Relaxed structures from a DFT study of a free-standing (001) film of 6 cation layers cut from monoclinic (P21/c) ZrO2; at -3% biaxial strain, bare

They can include metastable forms, forms that only their symmetry keeps from distorting, and reference structures, such as a clean host or a free molecule. Many lattices were held, and may come from another functional. Learned potentials proposed many of the starting structures, and made any amorphous part.

A bulk crystal (ZrO2), relaxed in r2SCAN+rVV10 with the lattice of the film's plane held:
{"group": "P2_1/c", "cell": {"a": 4.976, "b": 5.077, "c": 5.466, "beta": 98.25}, "sites": [["O", "4e", 0.055, 0.1973, 0.8726], ["O", "4e", 0.4469, 0.7454, 0.9713], ["Zr", "4e", 0.2758, 0.0408, 0.213]]}

A film (24 O and 12 Zr atoms), relaxed in r2SCAN+rVV10:
36
Lattice="4.9758 0 0 0 5.0766 0 0 0 29.6" pbc="T T F"
O 4.016 1.401 6.993
O 1.351 3.971 7.188
Zr 2.799 0.134 7.919
Zr 0.185 2.641 8.12
O 1.58 1.374 8.8
O 3.669 3.76 9.069
O 3.991 1.207 9.643
O 1.078 3.603 9.96
Zr 2.566 2.344 10.577
Zr 4.829 4.874 10.899
O 1.326 1.073 11.494
O 3.319 3.797 11.871
O 3.716 1.276 12.304
O 0.732 3.981 12.697
Zr 2.231 0.181 13.271
Zr 4.459 2.718 13.624
O 0.978 1.443 14.191
O 2.954 3.8 14.601
O 3.364 1.241 14.999
O 0.365 3.597 15.41
Zr 1.86 2.323 15.976
Zr 4.085 4.859 16.33
O 0.609 1.06 16.903
O 2.601 3.765 17.297
O 2.998 1.244 17.73
O 0.015 3.969 18.106
Zr 1.486 0.169 18.703
Zr 3.75 2.699 19.024
O 0.264 1.442 19.642
O 2.328 3.839 19.957
O 2.651 1.288 20.534
O 4.741 3.674 20.799
Zr 1.161 2.409 21.48
Zr 3.526 4.916 21.682
O 4.972 1.079 22.414
O 2.308 3.649 22.607
